Relaxed structures: Pm-3m KMgF3(100) on Fd-3m Si(110)

4 cells of KMgF3(100) on 3 of Si(110), with [011] along [001]; the film is strained by +3.1% and −2.8% in the plane and +0.1% along its normal. The learned potential PET-MAD placed the film on the substrate, for up to three pairs of terminations. DFT then relaxed up to 6 Å on each side of the interface, with the rest of the substrate held and the rest of the film rigid, and the same atoms of each slab alone.

The interface (60 F, 6 H, 20 K, 20 Mg and 72 Si atoms), relaxed in r2SCAN+rVV10:
178
Lattice="0 5.431 0 -11.5209 0 0 0 0 57.6" pbc="T T F"
H -11.513 2.223 7.221
H -7.673 2.223 7.221
H -3.832 2.223 7.221
H -9.589 4.58 7.221
H -5.749 4.58 7.221
H -1.909 4.58 7.221
Si -9.593 0.02 8.437
Si -5.753 0.02 8.437
Si -1.913 0.02 8.437
Si -11.513 1.355 8.438
Si -7.672 1.355 8.438
Si -3.832 1.355 8.438
Si -11.515 2.723 10.338
Si -7.675 2.723 10.338
Si -3.834 2.723 10.338
Si -9.594 4.077 10.336
Si -5.754 4.077 10.336
Si -1.914 4.077 10.336
Si -11.517 1.359 12.25
Si -7.677 1.359 12.25
Si -3.836 1.359 12.25
Si -9.599 0.004 12.251
Si -5.758 0.004 12.251
Si -1.918 0.004 12.251
Si -7.681 2.716 14.165
Si -3.84 2.716 14.165
Si 0 2.716 14.165
Si -9.601 4.073 14.165
Si -5.76 4.073 14.165
Si -1.92 4.073 14.165
Si -9.601 0 16.085
Si -5.76 0 16.085
Si -1.92 0 16.085
Si -7.681 1.358 16.085
Si -3.84 1.358 16.085
Si 0 1.358 16.085
Si -7.681 2.716 18.005
Si -3.84 2.716 18.005
Si 0 2.716 18.005
Si -9.601 4.073 18.005
Si -5.76 4.073 18.005
Si -1.92 4.073 18.005
Si -9.601 0 19.925
Si -5.76 0 19.925
Si -1.92 0 19.925
Si -7.681 1.358 19.925
Si -3.84 1.358 19.925
Si 0 1.358 19.925
Si -7.681 2.716 21.845
Si -3.84 2.716 21.845
Si 0 2.716 21.845
Si -9.601 4.073 21.845
Si -5.76 4.073 21.845
Si -1.92 4.073 21.845
Si -9.601 0 23.765
Si -5.76 0 23.765
Si -1.92 0 23.765
Si -7.681 1.358 23.765
Si -3.84 1.358 23.765
Si 0 1.358 23.765
Si -11.519 2.735 25.682
Si -7.663 2.734 25.677
Si -3.84 2.729 25.669
Si -9.591 4.077 25.684
Si -5.748 4.106 25.729
Si -1.922 4.098 25.708
Si -1.914 0.015 27.647
Si -11.497 1.314 27.589
Si -7.668 1.316 27.585
Si -3.827 1.388 27.591
Si -9.579 5.401 27.616
Si -5.735 0.002 27.702
Si -11.49 3.123 29.019
Si -7.714 3.097 29.047
Si -3.811 2.903 29.364
Si -5.776 4.18 29.746
Si -1.877 4.24 29.678
Si -9.591 4.295 29.723
F -3.803 1.855 30.69
Mg -6.715 4.855 32.41
F -10.896 0.591 32.543
F -8.073 0.709 32.523
F -10.911 3.28 32.508
F -7.982 3.342 32.529
Mg -0.794 4.615 32.537
Mg -3.52 1.741 32.608
Mg -9.499 1.984 32.578
F -5.157 0.645 32.655
F -2.329 3.264 32.664
F -2.177 0.489 32.775
F -6.495 4.599 34.417
K -6.633 1.943 34.529
K -0.746 1.926 34.511
F -9.461 1.982 34.537
F -3.819 2.014 34.514
F -0.724 4.599 34.545
K -9.479 4.68 34.462
K -3.649 4.658 34.585
F -10.876 0.589 36.513
F -7.993 0.587 36.455
F -5.131 0.587 36.489
F -2.25 0.591 36.463
Mg -9.444 1.952 36.51
Mg -3.695 1.952 36.505
F -10.873 3.303 36.543
F -7.995 3.307 36.485
F -5.131 3.309 36.52
F -2.251 3.303 36.501
Mg -6.561 4.657 36.474
Mg -0.79 4.654 36.502
F -9.443 1.946 38.482
K -6.562 1.946 38.482
F -3.682 1.946 38.482
K -0.802 1.946 38.482
K -9.443 4.662 38.482
F -6.562 4.662 38.482
K -3.682 4.662 38.482
F -0.802 4.662 38.482
F -10.883 0.589 40.459
F -8.002 0.589 40.459
F -5.122 0.589 40.459
F -2.242 0.589 40.459
Mg -9.443 1.946 40.459
Mg -3.682 1.946 40.459
F -10.883 3.304 40.459
F -8.002 3.304 40.459
F -5.122 3.304 40.459
F -2.242 3.304 40.459
Mg -6.562 4.662 40.459
Mg -0.802 4.662 40.459
F -9.443 1.946 42.436
K -6.562 1.946 42.436
F -3.682 1.946 42.436
K -0.802 1.946 42.436
K -9.443 4.662 42.436
F -6.562 4.662 42.436
K -3.682 4.662 42.436
F -0.802 4.662 42.436
F -10.883 0.589 44.414
F -8.002 0.589 44.414
F -5.122 0.589 44.414
F -2.242 0.589 44.414
Mg -9.443 1.946 44.414
Mg -3.682 1.946 44.414
F -10.883 3.304 44.414
F -8.002 3.304 44.414
F -5.122 3.304 44.414
F -2.242 3.304 44.414
Mg -6.562 4.662 44.414
Mg -0.802 4.662 44.414
F -9.443 1.948 46.398
K -6.565 1.945 46.387
F -3.683 1.948 46.398
K -0.805 1.945 46.387
K -9.446 4.661 46.387
F -6.563 4.663 46.398
K -3.685 4.661 46.387
F -0.802 4.663 46.398
F -10.883 0.589 48.372
F -8.003 0.591 48.374
F -5.123 0.589 48.372
F -2.242 0.591 48.374
Mg -9.445 1.947 48.39
Mg -3.684 1.947 48.39
F -10.883 3.307 48.374
F -8.003 3.304 48.372
F -5.122 3.307 48.374
F -2.243 3.304 48.372
Mg -6.565 4.663 48.39
Mg -0.804 4.663 48.39
K -6.561 1.95 50.292
K -0.801 1.95 50.292
K -9.442 4.665 50.292
K -3.681 4.665 50.292
F -9.445 1.95 50.367
F -3.684 1.95 50.367
F -6.564 4.665 50.367
F -0.804 4.665 50.367

The strained slab of Pm-3m KMgF3(100) alone (60 F, 20 K and 20 Mg atoms), relaxed in r2SCAN+rVV10:
100
Lattice="0 5.431 0 -11.5209 0 0 0 0 32" pbc="T T F"
F -10.851 0.625 7.058
F -7.971 0.625 7.056
F -5.09 0.625 7.058
F -2.21 0.625 7.056
F -10.851 3.34 7.056
F -7.971 3.34 7.058
F -5.09 3.34 7.056
F -2.21 3.34 7.058
Mg -9.41 1.983 7.165
Mg -3.649 1.983 7.165
Mg -6.53 4.698 7.165
Mg -0.769 4.698 7.165
K -6.529 1.983 9.047
K -0.768 1.983 9.047
K -9.409 4.698 9.047
K -3.649 4.698 9.047
F -9.41 1.982 9.102
F -3.65 1.982 9.102
F -6.53 4.698 9.102
F -0.77 4.698 9.102
F -10.849 0.623 11.074
F -7.969 0.623 11.073
F -5.089 0.623 11.074
F -2.209 0.623 11.073
Mg -9.409 1.981 11.081
Mg -3.648 1.981 11.081
F -10.85 3.338 11.073
F -7.969 3.339 11.074
F -5.089 3.338 11.073
F -2.209 3.339 11.074
Mg -6.529 4.697 11.081
Mg -0.768 4.697 11.081
F -9.409 1.981 13.06
K -6.529 1.981 13.06
F -3.649 1.981 13.06
K -0.768 1.981 13.06
K -9.409 4.697 13.06
F -6.529 4.697 13.06
K -3.649 4.697 13.06
F -0.768 4.697 13.06
F -10.849 0.623 15.037
F -7.969 0.623 15.037
F -5.089 0.623 15.037
F -2.208 0.623 15.037
Mg -9.409 1.981 15.037
Mg -3.649 1.981 15.037
F -10.849 3.339 15.037
F -7.969 3.339 15.037
F -5.089 3.339 15.037
F -2.208 3.339 15.037
Mg -6.529 4.697 15.037
Mg -0.768 4.697 15.037
F -9.409 1.981 17.014
K -6.529 1.981 17.014
F -3.649 1.981 17.014
K -0.768 1.981 17.014
K -9.409 4.697 17.014
F -6.529 4.697 17.014
K -3.649 4.697 17.014
F -0.768 4.697 17.014
F -10.849 0.623 18.991
F -7.969 0.623 18.991
F -5.089 0.623 18.991
F -2.208 0.623 18.991
Mg -9.409 1.981 18.991
Mg -3.649 1.981 18.991
F -10.849 3.339 18.991
F -7.969 3.339 18.991
F -5.089 3.339 18.991
F -2.208 3.339 18.991
Mg -6.529 4.697 18.991
Mg -0.768 4.697 18.991
F -9.41 1.982 20.976
K -6.532 1.98 20.965
F -3.649 1.982 20.976
K -0.772 1.98 20.965
K -9.412 4.695 20.965
F -6.529 4.698 20.976
K -3.652 4.695 20.965
F -0.769 4.698 20.976
F -10.85 0.623 22.95
F -5.089 0.623 22.95
F -7.969 3.339 22.95
F -2.209 3.339 22.95
F -7.969 0.626 22.952
F -2.209 0.626 22.952
Mg -9.411 1.982 22.968
Mg -3.651 1.982 22.968
F -10.849 3.341 22.952
F -5.089 3.341 22.952
Mg -6.531 4.697 22.968
Mg -0.771 4.697 22.968
F -9.411 1.984 24.945
K -6.528 1.984 24.87
F -3.651 1.984 24.945
K -0.767 1.984 24.87
K -9.408 4.7 24.87
F -6.531 4.7 24.945
K -3.648 4.7 24.87
F -0.77 4.7 24.945

The interface (60 F, 6 H, 20 K, 20 Mg and 72 Si atoms), relaxed in r2SCAN+rVV10:
178
Lattice="0 5.431 0 -11.5209 0 0 0 0 57.6" pbc="T T F"
H -11.513 2.223 6.938
H -7.673 2.223 6.938
H -3.832 2.223 6.938
H -9.589 4.58 6.938
H -5.749 4.58 6.938
H -1.909 4.58 6.938
Si -9.593 0.02 8.153
Si -5.753 0.02 8.153
Si -1.913 0.02 8.153
Si -11.513 1.355 8.154
Si -7.672 1.355 8.154
Si -3.832 1.355 8.154
Si -11.515 2.723 10.054
Si -7.675 2.723 10.054
Si -3.834 2.723 10.054
Si -9.594 4.077 10.052
Si -5.754 4.077 10.052
Si -1.914 4.077 10.052
Si -9.599 0.004 11.968
Si -5.758 0.004 11.968
Si -1.918 0.004 11.968
Si -11.517 1.359 11.966
Si -7.677 1.359 11.966
Si -3.836 1.359 11.966
Si -7.681 2.716 13.881
Si -3.84 2.716 13.881
Si 0 2.716 13.881
Si -9.601 4.073 13.881
Si -5.76 4.073 13.881
Si -1.92 4.073 13.881
Si -9.601 0 15.801
Si -5.76 0 15.801
Si -1.92 0 15.801
Si -7.681 1.358 15.801
Si -3.84 1.358 15.801
Si 0 1.358 15.801
Si -7.681 2.716 17.721
Si -3.84 2.716 17.721
Si 0 2.716 17.721
Si -9.601 4.073 17.721
Si -5.76 4.073 17.721
Si -1.92 4.073 17.721
Si -9.601 0 19.641
Si -5.76 0 19.641
Si -1.92 0 19.641
Si -7.681 1.358 19.641
Si -3.84 1.358 19.641
Si 0 1.358 19.641
Si -7.681 2.716 21.561
Si -3.84 2.716 21.561
Si 0 2.716 21.561
Si -9.601 4.073 21.561
Si -5.76 4.073 21.561
Si -1.92 4.073 21.561
Si -9.601 0 23.482
Si -5.76 0 23.482
Si -1.92 0 23.482
Si -7.681 1.358 23.482
Si -3.84 1.358 23.482
Si 0 1.358 23.482
Si -7.676 2.691 25.424
Si -3.841 2.745 25.41
Si -0.005 2.691 25.423
Si -9.601 4.042 25.41
Si -5.765 4.097 25.423
Si -1.917 4.097 25.423
Si -5.711 0.074 27.347
Si -1.971 0.075 27.346
Si -11.473 1.281 27.346
Si -7.73 1.281 27.346
Si -3.841 1.521 27.413
Si -9.601 5.268 27.41
Si -11.399 3.028 28.878
Si -7.804 3.026 28.88
Si -5.637 3.753 28.873
Si -2.044 3.756 28.874
Si -3.84 2.467 29.64
Si -9.601 4.319 29.634
F -6.734 0.652 32.699
F -0.976 0.651 32.699
F -9.618 3.355 32.694
F -3.858 3.381 32.693
K -3.857 0.649 32.769
K -9.618 0.655 32.771
K -6.736 3.367 32.776
K -0.975 3.367 32.775
Mg -6.736 0.652 34.67
Mg -0.976 0.651 34.67
F -11.058 2.01 34.702
F -8.176 2.01 34.7
F -5.295 2.01 34.697
F -2.418 2.01 34.696
Mg -9.617 3.366 34.673
Mg -3.856 3.368 34.673
F -11.056 4.724 34.697
F -8.178 4.724 34.697
F -5.297 4.724 34.702
F -2.416 4.723 34.7
K -9.617 0.651 36.68
F -6.737 0.651 36.671
K -3.856 0.651 36.68
F -0.977 0.651 36.671
F -9.617 3.367 36.672
K -6.737 3.367 36.681
F -3.856 3.366 36.672
K -0.976 3.367 36.681
Mg -6.737 0.651 38.657
Mg -0.976 0.651 38.657
F -11.057 2.009 38.657
F -8.177 2.009 38.657
F -5.297 2.009 38.657
F -2.416 2.009 38.657
Mg -9.617 3.367 38.657
Mg -3.857 3.367 38.657
F -11.057 4.725 38.657
F -8.177 4.725 38.657
F -5.297 4.725 38.657
F -2.416 4.725 38.657
K -9.617 0.651 40.634
F -6.737 0.651 40.634
K -3.857 0.651 40.634
F -0.976 0.651 40.634
F -9.617 3.367 40.634
K -6.737 3.367 40.634
F -3.857 3.367 40.634
K -0.976 3.367 40.634
Mg -6.737 0.651 42.611
Mg -0.976 0.651 42.611
F -11.057 2.009 42.611
F -8.177 2.009 42.611
F -5.297 2.009 42.611
F -2.416 2.009 42.611
Mg -9.617 3.367 42.611
Mg -3.857 3.367 42.611
F -11.057 4.725 42.611
F -8.177 4.725 42.611
F -5.297 4.725 42.611
F -2.416 4.725 42.611
K -9.617 0.651 44.588
F -6.737 0.651 44.588
K -3.857 0.651 44.588
F -0.976 0.651 44.588
F -9.617 3.367 44.588
K -6.737 3.367 44.588
F -3.857 3.367 44.588
K -0.976 3.367 44.588
Mg -6.736 0.652 46.566
Mg -0.976 0.652 46.566
F -11.059 2.009 46.574
F -8.178 2.009 46.575
F -5.298 2.009 46.574
F -2.417 2.009 46.575
Mg -9.616 3.368 46.566
Mg -3.856 3.368 46.566
F -11.058 4.724 46.575
F -8.179 4.725 46.574
F -5.298 4.724 46.575
F -2.418 4.725 46.574
F -6.739 0.653 48.547
F -0.978 0.653 48.547
F -9.619 3.369 48.547
F -3.858 3.369 48.547
K -9.62 0.653 48.603
K -3.859 0.653 48.603
K -6.739 3.369 48.603
K -0.979 3.369 48.603
Mg -6.738 0.653 50.484
Mg -0.977 0.653 50.484
Mg -9.618 3.369 50.484
Mg -3.857 3.369 50.484
F -11.06 2.011 50.593
F -8.178 2.01 50.597
F -5.3 2.011 50.593
F -2.418 2.01 50.597
F -11.059 4.726 50.597
F -8.18 4.727 50.593
F -5.298 4.726 50.597
F -2.42 4.727 50.593

The strained slab of Pm-3m KMgF3(100) alone (60 F, 20 K and 20 Mg atoms), relaxed in r2SCAN+rVV10:
100
Lattice="0 5.431 0 -11.5209 0 0 0 0 32" pbc="T T F"
K -9.615 0.648 7.129
F -6.739 0.648 7.054
K -3.855 0.648 7.13
F -0.978 0.647 7.054
F -9.615 3.364 7.054
K -6.737 3.364 7.13
F -3.854 3.364 7.054
K -0.977 3.363 7.131
Mg -6.737 0.648 9.025
Mg -0.975 0.648 9.025
F -11.056 2.005 9.047
F -8.176 2.006 9.049
F -5.295 2.005 9.047
F -2.415 2.006 9.049
Mg -9.616 3.363 9.025
Mg -3.856 3.363 9.025
F -11.057 4.72 9.048
F -8.177 4.721 9.049
F -5.297 4.72 9.047
F -2.417 4.722 9.05
K -9.617 0.647 11.033
F -6.735 0.647 11.021
K -3.856 0.647 11.031
F -0.975 0.648 11.021
F -9.617 3.363 11.021
K -6.734 3.363 11.031
F -3.857 3.363 11.021
K -0.974 3.362 11.033
Mg -6.736 0.647 13.006
Mg -0.975 0.647 13.006
F -11.056 2.005 13.006
F -8.176 2.005 13.006
F -5.295 2.005 13.006
F -2.415 2.005 13.006
Mg -9.616 3.363 13.006
Mg -3.855 3.363 13.006
F -11.056 4.721 13.006
F -8.176 4.721 13.006
F -5.295 4.721 13.006
F -2.415 4.721 13.006
K -9.616 0.647 14.983
F -6.736 0.647 14.983
K -3.855 0.647 14.983
F -0.975 0.647 14.983
F -9.616 3.363 14.983
K -6.736 3.363 14.983
F -3.855 3.363 14.983
K -0.975 3.363 14.983
Mg -6.736 0.647 16.961
Mg -0.975 0.647 16.961
F -11.056 2.005 16.961
F -8.176 2.005 16.961
F -5.295 2.005 16.961
F -2.415 2.005 16.961
Mg -9.616 3.363 16.961
Mg -3.855 3.363 16.961
F -11.056 4.721 16.961
F -8.176 4.721 16.961
F -5.295 4.721 16.961
F -2.415 4.721 16.961
K -9.616 0.647 18.938
F -6.736 0.647 18.938
K -3.855 0.647 18.938
F -0.975 0.647 18.938
F -9.616 3.363 18.938
K -6.736 3.363 18.938
F -3.855 3.363 18.938
K -0.975 3.363 18.938
Mg -6.735 0.648 20.916
Mg -0.975 0.648 20.916
F -11.058 2.005 20.924
F -8.177 2.005 20.924
F -5.297 2.005 20.924
F -2.416 2.005 20.924
Mg -9.615 3.364 20.916
Mg -3.855 3.364 20.916
F -11.057 4.72 20.924
F -8.177 4.721 20.924
F -5.296 4.72 20.924
F -2.417 4.721 20.924
F -6.737 0.649 22.896
F -0.977 0.649 22.896
F -9.617 3.364 22.896
F -3.857 3.364 22.896
K -9.618 0.649 22.953
K -3.858 0.649 22.953
K -6.738 3.365 22.953
K -0.978 3.365 22.953
Mg -6.737 0.649 24.833
Mg -0.976 0.649 24.833
Mg -9.617 3.364 24.833
Mg -3.856 3.364 24.833
F -11.059 2.007 24.942
F -8.177 2.006 24.946
F -5.299 2.007 24.942
F -2.417 2.006 24.946
F -11.057 4.721 24.946
F -8.179 4.723 24.942
F -5.297 4.721 24.946
F -2.419 4.723 24.942
